Relaxed structures: I4/mmm Gd2BiO2(101) on Pnma TiSi(110)

4 cells of Gd2BiO2(101) on 3 of TiSi(110), with [1-3-1] along [1-11]; the film is strained by +4.0% and −1.9% in the plane and −0.3% along its normal. The learned potential PET-MAD placed the film on the substrate, for up to three pairs of terminations. DFT then relaxed up to 6 Å on each side of the interface, with the rest of the substrate held and the rest of the film rigid, and the same atoms of each slab alone.

The interface (16 Bi, 32 Gd, 32 O, 48 Si and 48 Ti atoms), relaxed in r2SCAN+rVV10:
176
Lattice="4.9881 7.4433 0 -9.9762 7.4433 0 0 0 40.32" pbc="T T F"
Ti -3.042 5.649 6.703
Ti 1.946 5.649 6.703
Ti -3.042 13.092 6.703
Si -5.536 4.837 6.775
Si -0.548 4.837 6.775
Si -5.536 12.28 6.775
Si -8.194 8.117 6.999
Si -3.206 8.117 6.999
Si 1.782 8.117 6.999
Ti -5.611 7.326 7.653
Ti -0.623 7.326 7.653
Ti 4.365 7.326 7.653
Ti 0.637 2.788 8.08
Ti -4.351 10.232 8.08
Ti 0.637 10.232 8.08
Si -1.806 2.088 8.25
Si -6.794 9.532 8.25
Si -1.806 9.532 8.25
Si -4.306 5.229 8.763
Si 0.682 5.229 8.763
Si -4.306 12.672 8.763
Ti -1.872 4.489 9.137
Ti -6.86 11.932 9.137
Ti -1.872 11.932 9.137
Ti -8.126 7.371 9.582
Ti -3.138 7.371 9.582
Ti 1.85 7.371 9.582
Si -5.734 6.614 10.044
Si -0.746 6.614 10.044
Si 4.242 6.614 10.044
Si -8.173 9.805 10.278
Si -3.185 9.805 10.278
Si 1.804 9.805 10.278
Ti -0.634 1.622 10.683
Ti -5.622 9.065 10.683
Ti -0.634 9.065 10.683
Ti -4.353 4.475 11.189
Ti 0.636 4.475 11.189
Ti -4.353 11.918 11.189
Si -1.774 3.738 11.586
Si -6.762 11.181 11.586
Si -1.774 11.181 11.586
Si -9.254 6.939 11.856
Si -4.266 6.939 11.856
Si 0.722 6.939 11.856
Ti -6.843 6.191 12.273
Ti -1.855 6.191 12.273
Ti 3.133 6.191 12.273
Ti -8.121 9.07 12.743
Ti -3.133 9.07 12.743
Ti 1.855 9.07 12.743
Si -0.72 0.878 13.138
Si -0.728 8.318 13.144
Si -5.705 8.319 13.168
Si -3.221 4.105 13.438
Si 1.775 4.102 13.44
Si -3.218 11.538 13.453
Ti -0.636 3.36 13.849
Ti -5.63 10.783 13.898
Ti -0.644 10.796 13.863
Ti 0.627 6.217 14.333
Ti -4.367 13.649 14.334
Ti -4.359 6.224 14.351
Si -1.806 5.479 14.747
Si -6.79 5.484 14.759
Si 3.185 5.474 14.757
Si 0.731 1.238 14.974
Si -4.271 8.695 15.034
Si 0.707 8.704 14.973
Ti -1.849 7.929 15.448
Ti 3.117 7.943 15.389
Ti -6.855 7.946 15.463
Ti -3.125 3.366 15.881
Ti 1.892 3.35 15.879
Ti -3.108 10.802 15.927
Si -0.698 2.597 16.271
Si -0.7 10.04 16.336
Si -5.68 10.029 16.445
Si 1.779 5.774 16.736
Si -3.189 13.235 16.735
Si -3.193 5.764 16.752
Ti -0.63 5.045 16.944
Ti -5.615 5.057 16.97
Ti -5.612 12.516 16.97
Ti -4.336 7.939 17.436
Ti -9.339 7.981 17.362
Ti 0.691 8.016 17.363
Si 3.206 7.218 17.898
Si -1.686 7.123 17.959
Si -6.788 7.177 18.025
Si 0.665 3.065 18.117
Si 0.69 10.561 18.203
Si -4.053 10.533 18.28
Ti -1.883 2.241 18.465
Ti -1.623 9.474 18.737
Ti -6.961 9.608 18.815
Bi -5.585 12.209 19.851
Bi -4.304 8.508 20.251
Bi -2.866 4.464 20.351
O -7.742 9.37 20.59
O -0.984 9.357 20.601
Bi 3.641 8.101 20.679
O 0.617 5.591 20.819
O -6.849 5.471 20.889
Gd -8.202 7.129 20.934
Gd 0.428 3.448 21.003
Gd -1.018 7.022 21.019
Gd -2.532 10.941 21.431
Gd 0.739 9.739 22.328
Gd -5.289 5.97 22.367
Gd 2.078 6.06 22.393
Gd -6.407 9.835 22.41
O -6.864 7.63 22.64
O 1.884 3.84 22.657
O 0.418 7.58 22.658
O -0.801 11.248 22.768
Bi -1.869 4.559 23.484
Bi -3.113 8.32 23.608
Bi -4.567 12.53 23.623
Bi -0.803 1.427 23.676
O -5.792 5.858 24.564
O 1.652 5.894 24.582
O -7 9.604 24.562
O 0.418 9.593 24.57
Gd -7.405 7.402 24.843
Gd 1.331 3.684 24.87
Gd 0.01 7.412 24.905
Gd -1.236 11.106 24.96
Gd -2.98 2.692 26.103
Gd -4.227 6.414 26.103
Gd 3.255 6.414 26.103
Gd -5.474 10.136 26.103
O -4.594 4.188 26.422
O -5.841 7.91 26.422
O 1.642 7.91 26.422
O -7.088 11.632 26.422
Bi 0.327 1.463 27.351
Bi -0.92 5.184 27.351
Bi -2.167 8.906 27.351
Bi -3.414 12.627 27.351
O -4.711 6.166 28.283
O 2.771 6.166 28.283
O -5.958 9.887 28.283
O 1.524 9.887 28.283
Gd -5.076 3.939 28.603
Gd 2.406 3.939 28.603
Gd -6.323 7.661 28.603
Gd 1.159 7.661 28.603
Gd -1.849 2.962 29.68
Gd -3.095 6.684 29.68
Gd 4.387 6.684 29.68
Gd -4.343 10.405 29.68
O -3.447 4.501 30.084
O -4.694 8.222 30.084
O 2.788 8.222 30.084
O -5.941 11.944 30.084
Bi -7.171 5.513 31.316
Bi 0.311 5.513 31.316
Bi -8.418 9.235 31.316
Bi -0.936 9.235 31.316
O -2.343 2.785 31.92
O -3.59 6.507 31.92
O 3.892 6.507 31.92
O -4.837 10.228 31.92
Gd -3.91 4.333 32.195
Gd -5.157 8.054 32.195
Gd 2.325 8.054 32.195
Gd -6.404 11.776 32.195
Gd -0.884 3.272 33.352
Gd -2.131 6.993 33.352
Gd -3.378 10.715 33.352
Gd -4.625 14.437 33.352
O -1.115 1.117 33.792
O -2.361 4.839 33.792
O -3.608 8.561 33.792
O -4.856 12.282 33.792

The strained slab of I4/mmm Gd2BiO2(101) alone (16 Bi, 32 Gd and 32 O atoms), relaxed in r2SCAN+rVV10:
80
Lattice="4.9881 7.4433 0 -9.9762 7.4433 0 0 0 26.88" pbc="T T F"
Bi -2.798 4.67 6.777
Bi -4.045 8.392 6.777
Bi 3.437 8.392 6.777
Bi -5.292 12.113 6.777
O -6.757 5.604 6.957
O 0.725 5.604 6.957
O -8.004 9.326 6.957
O -0.522 9.326 6.957
Gd 0.445 3.442 7.214
Gd -8.284 7.163 7.214
Gd -0.802 7.163 7.214
Gd -2.049 10.885 7.214
Gd -5.335 6.05 8.587
Gd 2.147 6.05 8.587
Gd -6.582 9.771 8.587
Gd 0.9 9.771 8.587
O 1.743 3.852 8.928
O -6.987 7.574 8.928
O 0.496 7.574 8.928
O -0.751 11.296 8.928
Bi -0.768 1.188 9.78
Bi -2.015 4.91 9.78
Bi -3.262 8.631 9.78
Bi -4.509 12.353 9.779
O -5.852 5.875 10.807
O 1.63 5.875 10.807
O -7.099 9.597 10.807
O 0.383 9.597 10.807
Gd 1.24 3.678 11.08
Gd -7.49 7.399 11.08
Gd -0.008 7.399 11.08
Gd -1.255 11.121 11.08
Gd -3.047 2.688 12.316
Gd -4.294 6.41 12.316
Gd 3.188 6.41 12.316
Gd -5.541 10.132 12.316
O -4.661 4.184 12.635
O -5.908 7.906 12.635
O 1.575 7.906 12.635
O -7.155 11.628 12.635
Bi 0.26 1.459 13.564
Bi -0.987 5.18 13.564
Bi -2.234 8.902 13.564
Bi -3.481 12.624 13.564
O -4.778 6.162 14.496
O 2.704 6.162 14.496
O -6.025 9.883 14.496
O 1.457 9.883 14.496
Gd -5.143 3.935 14.816
Gd 2.339 3.935 14.816
Gd -6.39 7.657 14.816
Gd 1.092 7.657 14.816
Gd -1.915 2.958 15.893
Gd -3.162 6.68 15.893
Gd 4.32 6.68 15.893
Gd -4.41 10.402 15.893
O -3.514 4.497 16.297
O -4.761 8.219 16.297
O 2.721 8.219 16.297
O -6.008 11.94 16.297
Bi -7.238 5.51 17.529
Bi 0.244 5.51 17.529
Bi -8.485 9.231 17.529
Bi -1.003 9.231 17.529
O -2.41 2.781 18.134
O -3.657 6.503 18.134
O 3.825 6.503 18.134
O -4.904 10.224 18.134
Gd -3.977 4.329 18.409
Gd -5.224 8.05 18.409
Gd 2.258 8.05 18.409
Gd -6.471 11.772 18.409
Gd -0.951 3.268 19.565
Gd -2.198 6.989 19.565
Gd -3.446 10.711 19.565
Gd -4.692 14.433 19.565
O -1.181 1.113 20.006
O -2.429 4.835 20.006
O -3.675 8.557 20.006
O -4.923 12.278 20.006

The interface (16 Bi, 32 Gd, 32 O, 48 Si and 48 Ti atoms), relaxed in r2SCAN+rVV10:
176
Lattice="4.9881 7.4433 0 -9.9762 7.4433 0 0 0 40.32" pbc="T T F"
Si -8.141 8.054 6.825
Si -3.152 8.054 6.825
Si 1.836 8.054 6.825
Ti -5.627 7.457 7.442
Ti -0.639 7.457 7.442
Ti 4.349 7.457 7.442
Ti 0.602 2.746 7.943
Ti -4.386 10.189 7.943
Ti 0.602 10.189 7.943
Si -1.855 2.145 8.026
Si -6.843 9.588 8.026
Si -1.855 9.588 8.026
Si -4.355 5.261 8.296
Si 0.633 5.261 8.296
Si -4.355 12.705 8.296
Ti -1.896 4.509 8.954
Ti -6.884 11.953 8.954
Ti -1.896 11.953 8.954
Ti -8.123 7.362 9.353
Ti -3.135 7.362 9.353
Ti 1.853 7.362 9.353
Si -5.708 6.593 9.773
Si -0.72 6.593 9.773
Si 4.268 6.593 9.773
Si -3.172 2.371 10.077
Si -8.161 9.814 10.077
Si -3.172 9.814 10.077
Ti -0.628 1.622 10.451
Ti -5.616 9.065 10.451
Ti -0.628 9.065 10.451
Ti -4.343 4.509 10.892
Ti 0.645 4.509 10.892
Ti -4.343 11.952 10.892
Si -1.756 3.751 11.359
Si -6.744 11.195 11.359
Si -1.756 11.195 11.359
Si -9.251 6.955 11.625
Si -4.263 6.955 11.625
Si 0.725 6.955 11.625
Ti -6.847 6.202 12.046
Ti -1.859 6.202 12.046
Ti 3.129 6.202 12.046
Ti -8.121 9.07 12.497
Ti -3.133 9.07 12.497
Ti 1.855 9.07 12.497
Si -0.722 0.879 12.915
Si -5.71 8.322 12.915
Si -0.722 8.322 12.915
Si -3.216 4.101 13.193
Si 1.772 4.101 13.193
Si -3.216 11.544 13.193
Ti -0.639 3.353 13.611
Ti -5.627 10.796 13.611
Ti -0.639 10.796 13.611
Ti -4.346 6.229 14.076
Ti 0.629 6.244 14.083
Ti -4.346 13.676 14.069
Si -6.729 5.46 14.502
Si -1.777 5.479 14.5
Si 3.202 5.494 14.461
Si -4.243 8.703 14.745
Si 0.72 1.265 14.758
Si 0.714 8.725 14.794
Ti -6.826 7.933 15.195
Ti -1.845 7.95 15.234
Ti 3.13 7.95 15.232
Ti -3.134 3.397 15.744
Ti 1.866 3.378 15.658
Ti -3.11 10.841 15.685
Si -5.69 10.069 16.005
Si -0.696 2.615 16.108
Si -0.702 10.042 16.186
Si 1.784 5.859 16.331
Si -3.15 13.331 16.309
Si -3.199 5.893 16.351
Ti -5.566 12.554 16.616
Ti -5.58 5.066 16.823
Ti -0.621 5.122 16.757
Ti -9.309 7.945 17.159
Ti 0.642 7.948 17.236
Ti -4.367 7.992 17.151
Si 3.188 7.15 17.75
Si -6.751 7.173 17.812
Si -1.829 7.239 17.819
Si -4.355 10.433 17.96
Si 0.757 2.867 18.057
Ti -6.841 9.649 18.162
Si 0.704 10.281 18.273
Ti -1.71 2.133 18.496
Ti -2.013 9.725 18.59
Ti -2.991 5.015 18.702
Ti 1.76 5.105 18.723
Ti -3.179 12.612 18.708
Si -5.938 11.858 18.93
Si -0.546 4.41 19.19
Si -5.629 4.463 19.41
O -1.271 1.719 20.404
O -2.756 9.313 20.412
O -3.8 13.089 20.418
Gd 4.234 6.973 20.543
O -2.582 5.478 20.558
Gd -3.718 7.301 20.911
Gd -4.381 10.799 20.938
Gd -2.782 3.242 21.215
Gd 0.637 2.405 21.878
Gd -0.603 5.961 21.966
Gd -1.371 9.795 22.144
Gd -7.534 6.172 22.151
O -9.367 7.648 22.189
O -2.048 7.61 22.323
O -1.02 3.807 22.379
O -2.93 11.394 22.427
Bi 2.679 5.102 22.658
Bi -6.035 9.014 22.843
Bi 1.676 8.195 23.095
Bi -4.571 4.995 23.369
O 0.414 2.218 24.114
O -0.861 5.862 24.191
O -2.058 9.589 24.234
O -3.331 13.382 24.196
Gd -9.926 7.469 24.471
Gd -1.258 3.695 24.636
Gd -2.46 7.397 24.589
Gd -3.66 11.148 24.572
Gd -6.716 6.442 25.738
Gd 0.766 6.442 25.738
Gd -7.963 10.164 25.738
Gd -0.481 10.164 25.738
O 0.399 4.216 26.056
O -8.33 7.938 26.056
O -0.848 7.938 26.056
O -2.095 11.66 26.056
Bi -3.409 5.212 26.986
Bi -4.657 8.934 26.986
Bi 2.826 8.934 26.986
Bi -5.904 12.656 26.986
O 1.529 2.472 27.918
O -7.2 6.194 27.918
O 0.282 6.194 27.918
O -0.965 9.915 27.918
Gd -0.084 3.967 28.238
Gd -8.813 7.689 28.238
Gd -1.331 7.689 28.238
Gd -2.578 11.411 28.238
Gd -5.641 6.691 29.398
Gd 1.841 6.691 29.398
Gd -6.889 10.412 29.398
Gd 0.594 10.412 29.398
O -6 4.506 29.725
O 1.482 4.506 29.725
O -7.247 8.228 29.725
O 0.235 8.228 29.725
Bi -1.106 1.746 30.686
Bi -2.353 5.468 30.686
Bi -3.601 9.189 30.686
Bi -4.847 12.911 30.686
O -6.102 6.529 31.566
O 1.38 6.529 31.566
O -7.349 10.25 31.566
O 0.133 10.25 31.566
Gd 1.024 4.351 31.915
Gd -7.705 8.072 31.915
Gd -0.223 8.072 31.915
Gd -1.47 11.794 31.915
Gd -3.522 3.238 33.207
Gd -4.769 6.959 33.207
Gd 2.713 6.959 33.207
Gd -6.016 10.681 33.207
O -5.023 4.807 33.489
O 2.459 4.807 33.489
O -6.27 8.529 33.489
O 1.212 8.529 33.489
Bi -0.301 2.001 33.672
Bi -1.548 5.723 33.672
Bi -2.795 9.444 33.672
Bi -4.042 13.166 33.672

The strained slab of I4/mmm Gd2BiO2(101) alone (16 Bi, 32 Gd and 32 O atoms), relaxed in r2SCAN+rVV10:
80
Lattice="4.9881 7.4433 0 -9.9762 7.4433 0 0 0 26.88" pbc="T T F"
O -0.691 1.827 6.826
O -1.923 5.558 6.823
O -3.199 9.277 6.825
O -4.453 12.985 6.827
Gd -2.209 3.385 7.275
Gd -3.461 7.103 7.277
Gd 4.004 7.094 7.285
Gd -4.741 10.815 7.297
Gd 0.861 2.319 8.451
Gd -7.885 6.035 8.455
Gd -0.374 6.049 8.451
Gd -1.648 9.767 8.454
O -0.747 3.859 8.74
O -9.494 7.573 8.747
O -1.998 7.578 8.74
O -3.267 11.294 8.752
Bi -4.683 4.859 9.229
Bi 2.791 4.851 9.22
Bi -5.9 8.517 9.236
Bi 1.522 8.632 9.245
O 0.369 2.141 10.588
O -0.879 5.866 10.586
O -2.135 9.588 10.592
O -3.383 13.305 10.594
Gd -1.257 3.67 10.981
Gd -2.505 7.391 10.983
Gd -3.758 11.109 10.995
Gd -5.001 14.834 10.991
Gd -6.724 6.425 12.089
Gd 0.758 6.425 12.089
Gd -7.971 10.147 12.089
Gd -0.489 10.147 12.089
O 0.391 4.2 12.408
O -8.338 7.921 12.408
O -0.856 7.921 12.408
O -2.103 11.643 12.408
Bi -3.417 5.195 13.338
Bi -4.664 8.917 13.338
Bi 2.818 8.917 13.338
Bi -5.911 12.639 13.338
O 1.521 2.455 14.27
O -7.208 6.177 14.27
O 0.274 6.177 14.27
O -0.973 9.899 14.27
Gd -0.091 3.95 14.589
Gd -8.82 7.672 14.589
Gd -1.338 7.672 14.589
Gd -2.585 11.394 14.589
Gd -5.649 6.674 15.75
Gd 1.833 6.674 15.75
Gd -6.896 10.395 15.75
Gd 0.586 10.395 15.75
O -6.008 4.489 16.077
O 1.474 4.49 16.077
O -7.255 8.211 16.077
O 0.227 8.211 16.077
Bi -1.114 1.729 17.038
Bi -2.361 5.451 17.038
Bi -3.608 9.172 17.038
Bi -4.855 12.894 17.038
O -6.11 6.512 17.917
O 1.373 6.512 17.917
O -7.357 10.233 17.917
O 0.126 10.233 17.917
Gd 1.017 4.334 18.267
Gd -7.712 8.055 18.267
Gd -0.23 8.055 18.267
Gd -1.477 11.777 18.267
Gd -3.529 3.221 19.558
Gd -4.776 6.942 19.558
Gd 2.706 6.942 19.558
Gd -6.023 10.664 19.558
O -5.03 4.79 19.841
O 2.452 4.79 19.841
O -6.277 8.512 19.841
O 1.205 8.512 19.841
Bi -0.309 1.984 20.024
Bi -1.556 5.706 20.024
Bi -2.803 9.427 20.024
Bi -4.05 13.149 20.024

The interface (16 Bi, 32 Gd, 32 O, 48 Si and 48 Ti atoms), relaxed in r2SCAN+rVV10:
176
Lattice="4.9881 7.4433 0 -9.9762 7.4433 0 0 0 40.32" pbc="T T F"
Si -8.141 8.054 6.63
Si -3.152 8.054 6.63
Si 1.836 8.054 6.63
Ti -5.627 7.457 7.248
Ti -0.639 7.457 7.248
Ti 4.349 7.457 7.248
Ti 0.602 2.746 7.748
Ti -4.386 10.189 7.748
Ti 0.602 10.189 7.748
Si -1.855 2.145 7.831
Si -6.843 9.588 7.831
Si -1.855 9.588 7.831
Si -4.355 5.261 8.101
Si 0.633 5.261 8.101
Si -4.355 12.705 8.101
Ti -1.896 4.509 8.76
Ti -6.884 11.953 8.76
Ti -1.896 11.953 8.76
Ti -8.123 7.362 9.159
Ti -3.135 7.362 9.159
Ti 1.853 7.362 9.159
Si -5.708 6.593 9.578
Si -0.72 6.593 9.578
Si 4.268 6.593 9.578
Si -3.172 2.371 9.882
Si -8.161 9.814 9.882
Si -3.172 9.814 9.882
Ti -0.628 1.622 10.256
Ti -5.616 9.065 10.256
Ti -0.628 9.065 10.256
Ti -4.343 4.509 10.697
Ti 0.645 4.509 10.697
Ti -4.343 11.952 10.697
Si -1.756 3.751 11.164
Si -6.744 11.195 11.164
Si -1.756 11.195 11.164
Si -9.251 6.955 11.43
Si -4.263 6.955 11.43
Si 0.725 6.955 11.43
Ti -6.847 6.202 11.851
Ti -1.859 6.202 11.851
Ti 3.129 6.202 11.851
Ti -8.121 9.07 12.303
Ti -3.133 9.07 12.303
Ti 1.855 9.07 12.303
Si -0.722 0.879 12.72
Si -5.71 8.322 12.72
Si -0.722 8.322 12.72
Si -3.216 4.101 12.999
Si 1.772 4.101 12.999
Si -3.216 11.544 12.999
Ti -0.639 3.353 13.416
Ti -5.627 10.796 13.416
Ti -0.639 10.796 13.416
Ti -4.341 6.241 13.897
Ti 0.631 6.222 13.881
Ti -4.349 13.681 13.862
Si -6.736 5.482 14.281
Si -1.805 5.5 14.274
Si 3.226 5.47 14.311
Si 0.721 1.272 14.557
Si -4.261 8.715 14.568
Si 0.741 8.68 14.583
Ti -6.827 7.973 15.01
Ti -1.854 7.937 15.061
Ti 3.156 7.933 15.054
Ti -3.112 3.389 15.451
Ti 1.849 3.386 15.498
Ti -3.109 10.838 15.503
Si -0.719 2.598 15.921
Si -5.659 10.093 15.897
Si -0.667 10.064 15.867
Si -3.17 13.354 16.071
Si -3.187 5.845 16.215
Si 1.801 5.877 16.158
Ti -0.608 5.114 16.404
Ti -5.614 5.094 16.566
Ti -5.563 12.576 16.582
Ti -9.344 7.928 16.944
Ti 0.633 7.946 17.038
Ti -4.357 7.96 16.98
Si -6.783 7.211 17.595
Si 3.168 7.186 17.643
Si -1.833 7.17 17.703
Si 0.723 10.384 17.808
Si 0.657 2.788 17.865
Ti -1.858 9.731 18.03
Si -4.296 10.277 17.99
Ti -6.841 9.727 18.073
Ti -3.134 12.479 18.313
Ti -1.874 2.193 18.434
Ti 1.861 4.926 18.466
Si -0.663 4.523 18.713
Ti -3.141 5.044 18.774
Si -5.629 11.899 19.03
Si -5.741 4.565 19.065
O -1.809 1.756 20.412
Bi 0.574 6.517 20.36
Gd 4.51 7.373 20.499
Bi -0.422 9.742 20.526
Bi -7.175 6.55 20.578
O -5.624 12.488 20.646
O -2.957 5.287 20.682
Bi -8.242 9.801 20.715
O -4.11 8.989 20.951
Gd -2.582 7.479 21.128
Gd -3.716 11.069 21.253
Gd -1.135 3.779 21.357
Gd -4.423 4.808 22.433
Gd 1.875 8.577 22.425
Gd 2.975 4.785 22.464
O 3.516 7.036 22.517
Gd -5.632 8.551 22.47
O -4.003 6.959 22.746
O -2.757 3.307 22.756
O -5.302 10.76 22.767
Bi -0.232 6.06 23.639
Bi -1.533 9.806 23.606
Bi -7.653 5.814 23.665
Bi 1.004 2.173 23.883
O -3.885 4.977 24.611
O -5.115 8.711 24.636
O 2.341 8.704 24.591
O -6.413 12.461 24.591
Gd -3.487 7.175 24.947
Gd 3.976 7.185 24.866
Gd -4.755 10.92 24.95
Gd -2.239 3.473 24.969
Gd -5.462 4.458 26.134
Gd 2.02 4.458 26.134
Gd -6.709 8.179 26.134
Gd 0.773 8.179 26.134
O -3.849 2.962 26.453
O -5.096 6.683 26.453
O 2.386 6.683 26.453
O -6.343 10.405 26.453
Bi -0.04 1.966 27.383
Bi -1.287 5.687 27.383
Bi -2.534 9.409 27.383
Bi -3.781 13.131 27.383
O -4.978 4.706 28.315
O 2.504 4.706 28.315
O -6.225 8.427 28.315
O 1.257 8.427 28.315
Gd -3.366 3.211 28.634
Gd -4.613 6.933 28.634
Gd 2.869 6.933 28.634
Gd -5.86 10.654 28.634
Gd 0.888 4.188 29.712
Gd -7.841 7.909 29.712
Gd -0.359 7.909 29.712
Gd -1.605 11.631 29.712
O -6.242 6.371 30.116
O 1.24 6.371 30.116
O -7.489 10.093 30.116
O -0.007 10.092 30.116
Bi -1.271 1.637 31.347
Bi -2.518 5.358 31.347
Bi -3.765 9.08 31.347
Bi -5.012 12.801 31.347
O 1.383 4.365 31.952
O -7.346 8.086 31.952
O 0.136 8.086 31.952
O -1.111 11.808 31.952
Gd -5.779 6.539 32.227
Gd 1.703 6.539 32.227
Gd -7.026 10.261 32.227
Gd 0.456 10.261 32.227
Gd -0.076 3.878 33.384
Gd -8.805 7.6 33.384
Gd -1.323 7.6 33.384
Gd -2.57 11.321 33.384
O 1.401 2.311 33.824
O -7.328 6.032 33.824
O 0.154 6.032 33.824
O -1.093 9.754 33.824
